Relaxed surfaces of GaNaHg2Te4 (I-42m)

Miller indices refer to the conventional cell with roughly a = 6.8 Å, c = 11.9 Å. A slab's termination, or an adsorbate's site, needn't be the most stable one. Unless it was free, the lattice is the bulk crystal's, which may come from another functional.

A (001) slab (3 Ga, 6 Hg, 3 Na and 12 Te atoms), relaxed in r2SCAN+rVV10:
24
Lattice="6.7561 0 0 0 6.7561 0 0 0 32.786" pbc="T T F"
Te 5.12 1.303 8.811
Hg 0 3.378 8.784
Te 1.636 5.453 8.811
Na 3.378 3.378 10.293
Ga 0 0 10.414
Te 1.517 1.57 11.861
Te 5.239 5.187 11.861
Hg 3.378 0 13.332
Hg 0 3.378 13.471
Te 4.896 1.827 14.938
Te 1.86 4.929 14.938
Na 0 0 16.393
Ga 3.378 3.378 16.393
Te 1.86 1.827 17.848
Te 4.896 4.929 17.848
Hg 0 3.378 19.315
Hg 3.378 0 19.454
Te 5.239 1.57 20.925
Te 1.517 5.187 20.925
Ga 0 0 22.372
Na 3.378 3.378 22.493
Te 1.636 1.303 23.975
Hg 0 3.378 24.002
Te 5.12 5.453 23.975

A (101) slab (6 Ga, 12 Hg, 6 Na and 24 Te atoms), relaxed in r2SCAN+rVV10 with the first 26 atoms held:
48
Lattice="7.6607 0 0 -1.7024 12.1276 0 0 0 32.4735" pbc="T T F"
Hg 0.851 3.346 11.823
Hg 3.83 9.409 11.823
Te -0.218 5.923 12.405
Te 2.761 11.986 12.405
Na 4.682 5.227 13.294
Na 0 11.291 13.294
Te 0.565 1.774 14.184
Te 3.544 7.838 14.184
Hg 5.533 1.045 14.766
Hg 0.851 7.109 14.766
Te 4.194 3.415 15.613
Te -0.487 9.479 15.613
Ga 1.702 2.927 16.237
Ga 4.682 8.991 16.237
Te 0.565 5.198 16.86
Te 3.544 11.262 16.86
Hg 5.533 4.809 17.708
Hg 0.851 10.873 17.708
Te 1.485 1.323 18.29
Te 4.464 7.386 18.29
Na 6.384 0.627 19.179
Na 1.702 6.691 19.179
Te 5.247 3.238 20.068
Te 0.565 9.302 20.068
Hg 2.554 2.509 20.65
Hg 5.533 8.573 20.65
Te 3.987 0.026 8.246
Te 6.454 6.678 8.166
Na 4.647 9.557 8.337
Hg 1.554 0 9.482
Te -0.293 2.098 9.558
Hg 4.382 5.666 9.598
Te 2.528 7.911 9.759
Ga 4.966 1.293 10.266
Ga 0.003 7.506 10.306
Te -1.131 9.834 10.936
Te 3.653 3.485 11.041
Te 1 4.806 21.425
Te 4.254 10.951 21.629
Ga 1.68 10.506 22.14
Ga 6.157 4.398 22.236
Te 5.071 6.723 22.785
Te 2.486 0.749 22.892
Hg 2.171 6.772 22.908
Hg 7.417 1.009 23.039
Na 6.068 9.44 23.855
Te 5.817 2.822 24.218
Te 1.456 9.022 24.272

A (110) slab (3 Ga, 6 Hg, 3 Na and 12 Te atoms), relaxed in r2SCAN+rVV10 with the first 8 atoms held:
24
Lattice="7.6607 0 0 -1.7024 7.4692 0 0 0 26.9791" pbc="T T F"
Na 0 0 12.187
Te 0.487 2.943 12.187
Ga 2.979 3.735 12.187
Te 3.197 6.34 12.187
Te 4.116 2.828 14.36
Hg 3.83 0 14.576
Hg -0.851 3.735 14.576
Te -0.565 6.562 14.792
Te 0.019 2.728 7.252
Te 3.303 6.844 7.252
Na 2.956 3.753 7.408
Ga 7.243 0.333 7.964
Te -0.546 6.547 9.542
Hg -0.807 3.661 9.771
Hg 2.209 7.442 9.771
Te 4.119 2.826 10.03
Te 0.318 2.588 16.895
Te 3.506 6.584 16.895
Ga -1.671 7.444 17.004
Na 3.155 3.594 17.209
Hg 3.631 0.455 18.774
Hg 6.322 3.827 18.774
Te -0.603 6.592 19.224
Te 4.12 2.824 20.017

A (102) slab (5 Ga, 10 Hg, 5 Na and 20 Te atoms), relaxed in r2SCAN+rVV10 with the first 8 atoms held:
40
Lattice="6.7561 0 0 0 18.0565 0 0 0 24.0493" pbc="T T F"
Te 1.536 17.872 11.891
Hg 3.378 1.986 12.025
Te 1.842 4.386 11.955
Ga 3.378 6.5 12.025
Hg 3.378 11.014 12.025
Na 3.378 15.529 12.025
Te 1.842 8.615 12.094
Te 1.536 13.186 12.158
Te 2.086 9.373 7.046
Te 1.15 5.071 7.13
Te 1.431 0.058 7.525
Te 1.837 13.574 7.509
Na 3.006 2.719 7.71
Hg 2.938 6.88 8.147
Ga 3.078 11.402 8.122
Hg 3.046 16.049 8.299
Na 0.194 8.838 9.415
Hg 0.231 4.347 9.61
Ga 0.053 0.067 9.71
Te 5.061 11.266 9.726
Hg 0.065 13.52 9.728
Te 5.197 2.114 9.79
Te 5.334 15.92 9.825
Te 4.974 6.602 9.966
Te 4.974 6.399 14.083
Te 5.334 15.138 14.225
Te 5.061 1.734 14.323
Te 5.197 10.887 14.259
Ga 0.053 12.934 14.339
Hg 0.065 17.537 14.321
Hg 0.231 8.654 14.44
Na 0.194 4.163 14.634
Hg 3.046 15.008 15.75
Ga 3.078 1.598 15.927
Hg 2.938 6.121 15.903
Na 3.006 10.282 16.339
Te 1.431 12.943 16.524
Te 1.837 17.483 16.54
Te 1.15 7.93 16.92
Te 2.086 3.628 17.003

A (211) slab (4 Ga, 8 Hg, 4 Na and 16 Te atoms), relaxed in r2SCAN+rVV10 with the first 11 atoms held:
32
Lattice="7.6607 0 0 -1.2767 12.1797 0 0 0 27.4282" pbc="T T F"
Ga 4.682 1.562 11.804
Te 2.19 2.29 12.115
Hg 2.554 9.369 12.537
Te -0.14 10.119 13.091
Na 1.702 4.997 13.269
Te 6.602 6.035 13.712
Hg 0.851 0.625 14.002
Te 5.819 1.544 14.159
Ga 6.384 8.432 14.734
Te 3.892 9.16 15.045
Hg 5.533 4.06 15.467
Te 1.58 4.546 7.59
Na 4.518 5.35 8.1
Te 6.502 7.615 9.034
Ga 1.088 6.47 9.197
Hg 0.889 3.147 9.904
Te 5.712 3.213 10.003
Na 6.147 10.375 10.445
Te 3.315 11.393 10.641
Te 2.786 6.892 11.045
Hg 5.621 5.837 11.163
Te 2.818 4.734 16.01
Hg 2.091 7.367 16.318
Te 2.103 0.855 16.46
Na 3.594 11.809 16.464
Te -0.316 8.385 17.159
Ga 1.605 3.126 17.801
Hg -0.838 11.306 17.775
Te 6.814 3.996 17.977
Hg 5.196 1.884 19.038
Te 4.63 11.412 19.288
Te 2.79 2.821 20.013

A (110) slab (6 Ga, 12 Hg, 6 Na and 24 Te atoms), relaxed in r2SCAN+rVV10:
48
Lattice="9.5546 0 0 0 11.9773 0 0 0 29.1519" pbc="T T F"
Te 4.927 4.94 7.525
Te 9.404 10.929 7.525
Hg 3.567 2.997 8.671
Hg 1.21 8.986 8.671
Na 7.896 4.928 9.478
Na 6.436 10.917 9.478
Te 7.511 1.845 9.632
Te 6.821 7.833 9.632
Ga 0.042 0.3 9.76
Ga 4.735 6.288 9.76
Te 2.533 1.091 10.211
Te 2.244 7.08 10.211
Te 4.852 4.68 11.893
Te 9.48 10.668 11.893
Hg 7.162 2.862 12.228
Hg 2.423 3.202 12.23
Hg 7.17 8.851 12.228
Hg 2.354 9.191 12.23
Te 9.525 4.606 12.341
Te 4.807 10.595 12.341
Na 0.122 0.018 14.576
Ga 4.726 0 14.576
Te 6.969 1.38 14.576
Te 2.66 1.603 14.576
Ga 0.051 5.988 14.576
Na 4.656 6.007 14.576
Te 7.363 7.368 14.576
Te 2.117 7.591 14.576
Te 9.525 4.606 16.811
Te 4.807 10.595 16.811
Hg 7.162 2.862 16.924
Hg 2.423 3.202 16.922
Hg 7.17 8.851 16.924
Hg 2.354 9.191 16.922
Te 4.852 4.68 17.259
Te 9.48 10.668 17.259
Te 2.533 1.091 18.941
Te 2.244 7.08 18.941
Ga 0.042 0.3 19.392
Ga 4.735 6.288 19.392
Te 7.511 1.845 19.519
Te 6.821 7.833 19.519
Na 7.896 4.928 19.674
Na 6.436 10.917 19.674
Hg 3.567 2.997 20.481
Hg 1.21 8.986 20.481
Te 4.927 4.94 21.627
Te 9.404 10.929 21.627

A (323) slab (7 Ga, 14 Hg, 7 Na and 28 Te atoms), relaxed in r2SCAN+rVV10 with the first 22 atoms held:
56
Lattice="12.2465 0 0 -3.9935 13.1588 0 0 0 27.2736" pbc="T T F"
Hg 6.123 2.602 11.382
Te 2.847 6.446 11.574
Ga 1.864 4.034 11.806
Hg 9.85 5.467 12.23
Te -1.37 8.126 12.192
Te 6.911 9.57 12.499
Na 5.591 6.9 12.654
Te 2.526 10.886 12.657
Hg 1.331 8.333 13.078
Te -1.945 12.177 13.27
Ga -2.929 9.765 13.503
Te 10.078 0.698 13.888
Hg 5.058 11.198 13.927
Te 6.113 2.142 14.195
Te 1.727 3.458 14.353
Na 0.799 12.631 14.351
Hg 0.532 0.905 14.775
Te 9.503 4.749 14.967
Ga 8.519 2.338 15.199
Hg 4.26 3.77 15.623
Te 5.286 6.429 15.584
Te 1.321 7.873 15.891
Te 5.073 5.537 7.469
Te 8.46 8.354 8.085
Na 5.25 2.436 8.215
Ga 7.122 6.358 8.721
Te 4.36 10.108 8.693
Te 0.361 11.25 8.985
Te 8.168 12.797 8.988
Hg 3.954 7.459 9.173
Na -0.927 8.467 9.174
Hg 7.101 10.381 9.647
Te 7.585 0.851 9.755
Ga 2.666 11.581 10.092
Hg -1.687 12.595 10.268
Te 3.385 2.268 10.655
Te -0.497 4.066 10.725
Na 10.452 1.301 10.817
Te 7.358 5.165 10.998
Hg 7.983 6.793 15.925
Na -0.022 5.165 16.199
Te 9.088 9.339 16.176
Hg -0.466 9.817 16.629
Te 4.894 10.336 16.713
Ga 3.689 7.988 17.073
Hg 3.606 12.619 17.421
Te 0.53 0.247 17.65
Te 0.655 12.158 17.636
Te 8.337 2.037 17.84
Ga 2.989 0.945 17.926
Hg 11.173 2.418 18.291
Na 7.42 10.694 18.344
Te 3.984 3.181 18.457
Hg 2.007 5.262 19.093
Te -0.667 4.902 19.225
Te 3.634 7.414 19.548
